Relaxed surfaces of NbNiSi (Pnma)

Miller indices refer to the conventional cell with roughly a = 6.2 Å, b = 3.7 Å, c = 7.1 Å. A slab's termination, or an adsorbate's site, needn't be the most stable one. Unless it was free, the lattice is the bulk crystal's, which may come from another functional.

A (210) slab (20 Nb, 20 Ni and 20 Si atoms), relaxed in r2SCAN:
60
Lattice="7.0501 0 0 0 9.6146 0 0 0 25.7427" pbc="T T F"
Si 4.375 0.367 7.373
Si 6.2 5.174 7.373
Nb 5.691 2.618 7.768
Nb 4.884 7.426 7.768
Ni 3.995 4.66 8.116
Ni 6.58 9.467 8.116
Ni 3.095 2.13 8.287
Ni 0.431 6.937 8.287
Si 0.855 1.634 8.66
Nb 1.259 4.216 8.667
Si 2.67 6.441 8.66
Nb 2.266 9.023 8.667
Si 4.339 3.214 9.835
Si 6.236 8.021 9.835
Nb 4.776 0.612 10.023
Nb 5.799 5.42 10.023
Ni 6.614 2.663 10.378
Ni 3.961 7.47 10.378
Ni 0.455 0.144 10.605
Ni 3.07 4.952 10.605
Nb 2.255 2.163 10.979
Nb 1.27 6.97 10.979
Si 0.83 4.38 11.227
Si 2.695 9.188 11.227
Si 6.212 1.219 12.152
Si 4.363 6.026 12.152
Nb 4.766 3.426 12.392
Nb 5.809 8.233 12.392
Ni 3.986 0.694 12.76
Ni 6.59 5.501 12.76
Ni 0.461 2.895 12.983
Ni 3.064 7.702 12.983
Nb 1.241 0.163 13.35
Nb 2.284 4.97 13.35
Si 2.687 2.37 13.59
Si 0.838 7.177 13.59
Si 6.22 4.016 14.515
Si 4.355 8.823 14.515
Nb 5.78 1.426 14.763
Nb 4.795 6.234 14.763
Ni 3.98 3.444 15.138
Ni 6.595 8.252 15.138
Ni 3.089 0.926 15.364
Ni 0.436 5.733 15.364
Nb 1.251 2.976 15.72
Nb 2.274 7.784 15.72
Si 0.814 0.375 15.907
Si 2.711 5.182 15.907
Si 4.38 1.955 17.083
Nb 5.791 4.18 17.076
Si 6.195 6.762 17.083
Nb 4.784 8.987 17.076
Ni 6.62 1.459 17.455
Ni 3.956 6.266 17.455
Ni 3.055 3.736 17.626
Ni 0.47 8.543 17.626
Nb 2.166 0.97 17.974
Nb 1.359 5.778 17.974
Si 0.85 3.222 18.37
Si 2.675 8.029 18.37

A (112) slab (20 Nb, 20 Ni and 20 Si atoms), relaxed in r2SCAN:
60
Lattice="7.2165 0 0 -3.4878 9.4666 0 0 0 25.4515" pbc="T T F"
Si -0.762 7.123 7.435
Si 2.042 4.722 7.472
Ni 0.591 8.935 7.613
Nb 4.042 6.377 7.911
Nb 6.037 1.668 8.006
Ni 1.502 2.615 8.082
Ni 4.05 3.714 8.144
Si 3.46 1.53 8.268
Nb -0.514 4.584 8.299
Si 2.71 8.575 8.367
Nb -2.037 9.266 8.391
Ni 1.293 6.673 8.559
Ni -1.129 6.952 9.744
Si 0.221 2.634 9.894
Si 4.759 5.069 9.959
Nb 2.198 4.383 10.119
Nb 0.698 9.031 10.136
Ni 6.859 0.446 10.322
Ni 2.26 1.596 10.379
Nb 4.861 2.474 10.481
Nb 3.362 7.187 10.616
Si 0.836 6.482 10.84
Si -1.83 8.9 10.939
Ni -0.472 4.599 11.018
Ni 4.19 4.865 12.127
Si 5.566 0.547 12.188
Si 2.9 2.989 12.225
Nb 0.365 2.267 12.456
Nb -1.178 6.912 12.541
Ni 1.517 7.846 12.652
Ni -3.141 8.979 12.8
Nb 3.043 0.446 12.91
Nb 1.5 5.092 12.996
Si -1.036 4.37 13.227
Ni 4.891 2.494 13.325
Si 3.515 6.812 13.263
Ni 2.336 2.759 14.433
Si 0.207 7.925 14.513
Si 1.028 0.876 14.612
Nb 5.719 0.171 14.836
Nb 4.219 4.884 14.971
Ni -0.396 5.762 15.073
Ni 2.222 6.912 15.13
Nb -0.333 2.976 15.333
Nb -2.321 7.794 15.315
Si 4.322 2.289 15.492
Si 1.644 4.724 15.557
Ni 2.993 0.407 15.707
Ni 0.571 0.685 16.893
Nb 0.413 7.559 17.06
Si 2.883 8.25 17.084
Nb 2.379 2.774 17.152
Si -1.596 5.829 17.184
Ni 5.031 3.644 17.307
Ni 0.362 4.743 17.369
Nb 3.044 5.69 17.445
Nb 5.039 0.981 17.54
Ni -2.214 7.89 17.838
Si 2.626 0.235 18.017
Si -0.177 2.636 17.98

A (013) slab (24 Nb, 24 Ni and 24 Si atoms), relaxed in r2SCAN:
72
Lattice="6.2148 0 0 0 13.0686 0 0 0 25.5525" pbc="T T F"
Si 1.438 6.441 7.493
Si 1.67 12.975 7.493
Nb 0.113 4.192 7.612
Nb 2.994 10.726 7.612
Ni 2.193 2.125 7.893
Si 4.496 2.397 7.885
Ni 0.915 8.659 7.893
Si 4.826 8.932 7.885
Ni 3.887 0.165 8.027
Ni 5.435 6.699 8.027
Nb 3.26 4.703 8.304
Nb 6.062 11.238 8.304
Nb 0.095 1.053 9.28
Nb 3.012 7.588 9.28
Si 1.391 3.399 9.64
Si 1.717 9.933 9.64
Ni 0.946 5.65 9.705
Ni 2.161 12.184 9.705
Ni 5.287 3.581 9.935
Ni 4.035 10.115 9.935
Si 4.855 5.838 10
Si 4.468 12.372 10
Nb 3.254 1.644 10.248
Nb 6.069 8.178 10.248
Nb 3.007 4.526 11.336
Nb 0.101 11.06 11.336
Si 1.361 0.317 11.559
Si 1.747 6.851 11.559
Ni 0.931 2.545 11.675
Ni 2.177 9.079 11.675
Ni 5.289 0.515 11.893
Ni 4.033 7.049 11.893
Si 4.847 2.762 12.025
Si 4.476 9.296 12.025
Nb 6.089 5.102 12.226
Nb 3.233 11.636 12.226
Nb 2.982 1.433 13.327
Nb 0.126 7.967 13.327
Si 1.739 3.773 13.527
Si 1.368 10.307 13.527
Ni 2.182 6.02 13.66
Ni 0.925 12.554 13.66
Ni 4.038 3.99 13.878
Ni 5.284 10.524 13.878
Si 4.468 6.218 13.993
Si 4.854 12.752 13.993
Nb 6.114 2.008 14.217
Nb 3.208 8.543 14.217
Nb 0.146 4.891 15.304
Nb 2.961 11.425 15.304
Si 1.747 0.696 15.552
Ni 2.179 2.953 15.617
Si 1.36 7.231 15.552
Ni 0.928 9.488 15.617
Ni 4.053 0.884 15.848
Ni 5.269 7.419 15.848
Si 4.498 3.135 15.912
Si 4.824 9.67 15.912
Nb 3.203 5.481 16.272
Nb 6.12 12.015 16.272
Nb 0.152 1.831 17.248
Nb 2.955 8.365 17.248
Ni 0.78 6.37 17.525
Ni 2.327 12.904 17.525
Si 1.389 4.137 17.668
Ni 5.3 4.41 17.66
Si 1.719 10.671 17.668
Ni 4.022 10.944 17.66
Nb 3.221 2.343 17.94
Nb 6.102 8.877 17.94
Si 4.545 0.093 18.059
Si 4.777 6.627 18.059

A (001) slab (8 Nb, 8 Ni and 8 Si atoms), relaxed in r2SCAN:
24
Lattice="3.668 0 0 0 6.2148 0 0 0 27.8365" pbc="T T F"
Nb 0.917 3.228 7.535
Si 2.751 1.313 7.597
Ni 2.751 5.364 8.263
Ni 0.917 0.92 9.025
Si 0.917 4.863 9.498
Nb 2.751 2.932 9.742
Nb 2.751 6.094 10.925
Si 0.917 1.74 11.283
Ni 0.917 4.029 11.703
Ni 2.751 2.19 12.6
Si 2.751 4.48 13.005
Nb 0.917 0.135 13.381
Nb 0.917 3.242 14.455
Si 2.751 1.373 14.832
Ni 2.751 5.297 15.236
Ni 0.917 0.921 16.134
Si 0.917 4.847 16.553
Nb 2.751 2.987 16.912
Nb 2.751 6.039 18.094
Si 0.917 1.756 18.338
Ni 0.917 4.028 18.812
Ni 2.751 2.257 19.574
Si 2.751 4.421 20.24
Nb 0.917 0.121 20.302
